Relaxed structures: Pm-3m LaMg(100) on Fm-3m Cu(100)

5 cells of LaMg(100) on 13 of Cu(100), with [02-1] along [015]; the film is strained by +2.7% and +2.7% in the plane and −4.5% along its normal. The learned potential PET-MAD placed the film on the substrate, for up to three pairs of terminations. DFT then relaxed up to 6 Å on each side of the interface, with the rest of the substrate held and the rest of the film rigid, and the same atoms of each slab alone.

The interface (91 Cu, 15 La and 15 Mg atoms), relaxed in r2SCAN+rVV10:
121
Lattice="-7.5718 -5.0479 0 5.0479 -7.5718 0 0 0 34.56" pbc="T T F"
Cu -2.524 -10.097 6.704
Cu 0 -10.097 6.704
Cu -5.048 -7.573 6.704
Cu -2.524 -7.573 6.704
Cu 0 -7.573 6.704
Cu 2.524 -7.573 6.704
Cu -5.048 -5.049 6.704
Cu -2.524 -5.049 6.704
Cu 0 -5.049 6.704
Cu 2.524 -5.049 6.704
Cu -2.524 -2.525 6.704
Cu 0 -2.525 6.704
Cu 0 -0.001 6.704
Cu -1.263 -11.359 8.422
Cu -3.787 -8.835 8.422
Cu -1.263 -8.835 8.422
Cu 1.261 -8.835 8.422
Cu -6.31 -6.311 8.422
Cu -3.787 -6.311 8.422
Cu -1.263 -6.311 8.422
Cu 1.261 -6.311 8.422
Cu 3.785 -6.311 8.422
Cu -3.787 -3.787 8.422
Cu -1.263 -3.787 8.422
Cu 1.261 -3.787 8.422
Cu -1.263 -1.263 8.422
Cu -2.523 -10.095 10.2
Cu 0.001 -10.095 10.2
Cu -5.047 -7.571 10.2
Cu -2.523 -7.571 10.2
Cu 0.001 -7.571 10.2
Cu 2.525 -7.571 10.2
Cu -7.571 -5.047 10.2
Cu -5.047 -5.047 10.2
Cu -2.523 -5.047 10.2
Cu 0.001 -5.047 10.2
Cu 2.525 -5.047 10.2
Cu -2.523 -2.523 10.2
Cu 0.001 -2.523 10.2
Cu -1.262 -11.358 11.954
Cu -3.786 -8.834 11.954
Cu -1.262 -8.834 11.954
Cu 1.262 -8.834 11.954
Cu -6.31 -6.31 11.954
Cu -3.786 -6.31 11.954
Cu -1.262 -6.31 11.954
Cu 1.262 -6.31 11.954
Cu 3.786 -6.31 11.954
Cu -3.786 -3.786 11.954
Cu -1.262 -3.786 11.954
Cu 1.262 -3.786 11.954
Cu -1.262 -1.262 11.954
Cu -2.527 -10.094 13.723
Cu -0.017 -10.078 13.72
Cu -5.046 -7.587 13.728
Cu -2.513 -7.568 13.718
Cu 0.007 -7.554 13.728
Cu 2.526 -7.566 13.74
Cu 5.035 -7.573 13.73
Cu -5.066 -5.05 13.726
Cu 2.536 -5.053 13.734
Cu -2.515 -5.045 13.718
Cu 0.014 -5.047 13.728
Cu -2.525 -2.519 13.719
Cu -0.001 -2.544 13.714
Cu -3.812 -3.758 15.43
Cu -1.301 -11.323 15.49
Cu -3.745 -8.856 15.504
Cu -1.26 -8.793 15.497
Cu 1.244 -8.814 15.482
Cu -6.358 -6.341 15.463
Cu -3.767 -6.324 15.45
Cu -1.222 -6.274 15.503
Cu 1.294 -6.298 15.526
Cu 3.8 -6.309 15.524
Cu -1.26 -3.79 15.507
Cu 1.259 -3.816 15.505
Cu -1.262 -1.307 15.478
Cu -5.042 -7.61 17.143
Cu -5.103 -5.056 17.092
Cu -0.034 -10.014 17.246
Cu 2.601 -7.691 17.206
Cu -2.599 -4.986 17.179
Cu 5.017 -7.579 17.292
Cu -2.441 -7.487 17.262
Cu 0.038 -7.519 17.319
Cu 2.612 -5.077 17.342
Cu -0.1 -2.576 17.327
Cu -2.622 -2.547 17.276
Cu -2.455 -10.072 17.365
Cu 0.084 -5.019 17.355
Mg -6.175 -6.408 19.007
Mg -3.732 -8.545 19.14
Mg -4.251 -3.926 19.124
Mg 1.705 -6.664 19.202
Mg -1.49 -5.724 19.277
La -1.719 -2.204 20.112
La -2.689 -11.449 20.214
La -0.588 -8.645 20.176
La 1.11 -4.085 20.656
La -4.077 -6.138 21.288
Mg 2.124 -7.207 22.313
Mg 0.137 -10.81 22.512
Mg -3.322 -9.008 22.45
Mg -1.267 -5.288 22.497
Mg 0.503 -1.499 22.563
La -2.633 -11.56 24.43
La -0.614 -8.027 24.43
La -4.147 -6.008 24.43
La 1.405 -4.493 24.43
La -2.128 -2.474 24.43
Mg 0.148 -10.805 26.247
Mg -3.386 -8.786 26.247
Mg 2.167 -7.272 26.247
Mg -1.367 -5.252 26.247
Mg 0.653 -1.719 26.247
La -2.63 -11.566 27.989
La -0.61 -8.032 27.989
La -4.144 -6.013 27.989
La 1.409 -4.498 27.989
La -2.125 -2.479 27.989

The strained slab of Pm-3m LaMg(100) alone (15 La and 15 Mg atoms), relaxed in r2SCAN+rVV10:
30
Lattice="-7.5718 -5.0479 0 5.0479 -7.5718 0 0 0 22.4" pbc="T T F"
Mg -3.402 -8.704 6.426
Mg 2.167 -7.255 6.407
Mg -1.408 -5.279 6.426
Mg -4.856 -3.289 6.422
Mg 0.747 -1.693 6.424
La -2.621 -11.54 8.373
La -0.588 -8.039 8.38
La -4.125 -5.997 8.418
La 1.411 -4.495 8.381
La -2.092 -2.459 8.375
Mg 0.164 -10.792 10.341
Mg -3.371 -8.783 10.341
Mg 2.184 -7.264 10.336
Mg -1.346 -5.244 10.341
Mg 0.663 -1.708 10.34
La -2.613 -11.553 12.253
La -0.594 -8.02 12.253
La -4.128 -6 12.253
La 1.425 -4.486 12.253
La -2.109 -2.467 12.253
Mg 0.168 -10.798 14.07
Mg -3.366 -8.778 14.07
Mg 2.187 -7.264 14.07
Mg -1.347 -5.245 14.07
Mg 0.672 -1.712 14.07
La -2.61 -11.558 15.813
La -0.591 -8.025 15.813
La -4.124 -6.006 15.813
La 1.429 -4.491 15.813
La -2.105 -2.472 15.813

The interface (91 Cu, 15 La and 15 Mg atoms), relaxed in r2SCAN+rVV10:
121
Lattice="-7.5718 -5.0479 0 5.0479 -7.5718 0 0 0 35.84" pbc="T T F"
Cu -2.524 -10.097 6.718
Cu 0 -10.097 6.718
Cu -5.048 -7.573 6.718
Cu -2.524 -7.573 6.718
Cu 0 -7.573 6.718
Cu 2.524 -7.573 6.718
Cu -5.048 -5.049 6.718
Cu -2.524 -5.049 6.718
Cu 0 -5.049 6.718
Cu 2.524 -5.049 6.718
Cu -2.524 -2.525 6.718
Cu 0 -2.525 6.718
Cu 0 -0.001 6.718
Cu -1.263 -11.359 8.435
Cu -3.787 -8.835 8.435
Cu -1.263 -8.835 8.435
Cu 1.261 -8.835 8.435
Cu -6.31 -6.311 8.435
Cu -3.787 -6.311 8.435
Cu -1.263 -6.311 8.435
Cu 1.261 -6.311 8.435
Cu 3.785 -6.311 8.435
Cu -3.787 -3.787 8.435
Cu -1.263 -3.787 8.435
Cu 1.261 -3.787 8.435
Cu -1.263 -1.263 8.435
Cu -2.523 -10.095 10.213
Cu 0.001 -10.095 10.213
Cu -5.047 -7.571 10.213
Cu -2.523 -7.571 10.213
Cu 0.001 -7.571 10.213
Cu 2.525 -7.571 10.213
Cu -7.571 -5.047 10.213
Cu -5.047 -5.047 10.213
Cu -2.523 -5.047 10.213
Cu 0.001 -5.047 10.213
Cu 2.525 -5.047 10.213
Cu -2.523 -2.523 10.213
Cu 0.001 -2.523 10.213
Cu -1.262 -11.358 11.967
Cu -3.786 -8.834 11.967
Cu -1.262 -8.834 11.967
Cu 1.262 -8.834 11.967
Cu -6.31 -6.31 11.967
Cu -3.786 -6.31 11.967
Cu -1.262 -6.31 11.967
Cu 1.262 -6.31 11.967
Cu 3.786 -6.31 11.967
Cu -3.786 -3.786 11.967
Cu -1.262 -3.786 11.967
Cu 1.262 -3.786 11.967
Cu -1.262 -1.262 11.967
Cu -2.53 -10.096 13.749
Cu -0.001 -10.095 13.744
Cu -2.525 -7.568 13.749
Cu -0.001 -7.566 13.748
Cu 2.529 -7.569 13.748
Cu 5.043 -7.572 13.749
Cu -5.048 -5.054 13.749
Cu -2.522 -5.053 13.748
Cu -2.518 -2.522 13.748
Cu -5.052 -7.574 13.751
Cu 0.005 -5.045 13.752
Cu 2.522 -5.044 13.752
Cu 0.003 -2.528 13.751
Cu -1.267 -11.37 15.501
Cu -3.776 -8.83 15.54
Cu -1.277 -8.825 15.5
Cu 1.272 -8.819 15.495
Cu -6.315 -6.298 15.536
Cu -3.81 -6.323 15.514
Cu -1.237 -6.3 15.518
Cu 1.264 -6.318 15.539
Cu 3.775 -6.285 15.516
Cu -3.774 -3.793 15.495
Cu -1.272 -3.788 15.534
Cu 1.264 -3.788 15.516
Cu -1.25 -1.286 15.517
Cu 0.009 -10.091 17.087
Cu -2.539 -12.566 17.224
Cu -2.473 -7.554 17.235
Cu 2.543 -7.624 17.215
Cu -2.578 -5.063 17.202
Cu -5.086 -7.548 17.281
Cu 0.036 -5.063 17.298
Cu 2.543 -5.015 17.297
Cu -0.019 -2.565 17.281
Cu -2.509 -10.096 17.391
Cu -0.004 -7.586 17.391
Cu -5.051 -5.035 17.408
Cu -2.535 -2.524 17.409
La -0.079 -10.156 19.718
La -3.622 -8.156 19.703
La 1.922 -6.597 19.704
La -1.564 -4.575 19.705
La 0.456 -1.08 19.706
Mg -2.847 -10.914 21.693
Mg -0.836 -7.38 21.69
Mg -4.354 -5.351 21.688
Mg 1.19 -3.841 21.736
Mg -2.35 -1.817 21.684
La -0.074 -10.152 23.49
La -3.604 -8.132 23.476
La 1.946 -6.62 23.476
La -1.587 -4.598 23.477
La 0.432 -1.063 23.475
Mg -2.849 -10.908 25.408
Mg -0.83 -7.375 25.408
Mg -4.363 -5.356 25.408
Mg 1.189 -3.841 25.408
Mg -2.344 -1.822 25.408
La -0.074 -10.153 27.3
La -3.608 -8.134 27.3
La 1.945 -6.619 27.3
La -1.589 -4.6 27.3
La 0.431 -1.067 27.3
Mg -2.847 -10.914 29.18
Mg -0.828 -7.38 29.18
Mg -4.362 -5.361 29.18
Mg 1.191 -3.847 29.18
Mg -2.343 -1.828 29.18

The strained slab of Pm-3m LaMg(100) alone (15 La and 15 Mg atoms), relaxed in r2SCAN+rVV10:
30
Lattice="-7.5718 -5.0479 0 5.0479 -7.5718 0 0 0 22.4" pbc="T T F"
La -0.068 -10.145 6.468
La -3.601 -8.126 6.468
La 1.951 -6.611 6.468
La -1.582 -4.592 6.468
La 0.437 -1.059 6.468
Mg -2.844 -10.902 8.241
Mg -0.825 -7.368 8.241
Mg -4.359 -5.349 8.241
Mg 1.194 -3.835 8.241
Mg -2.34 -1.815 8.241
La -0.068 -10.144 10.084
La -3.602 -8.125 10.084
La 1.951 -6.611 10.084
La -1.582 -4.592 10.084
La 0.437 -1.058 10.084
Mg -2.844 -10.901 12.021
Mg -0.825 -7.368 12.021
Mg -4.358 -5.349 12.021
Mg 1.194 -3.834 12.021
Mg -2.339 -1.815 12.021
La -0.069 -10.146 13.912
La -3.603 -8.127 13.912
La 1.95 -6.613 13.912
La -1.584 -4.593 13.912
La 0.435 -1.06 13.912
Mg -2.843 -10.907 15.792
Mg -0.824 -7.374 15.792
Mg -4.357 -5.354 15.792
Mg 1.196 -3.84 15.792
Mg -2.338 -1.821 15.792
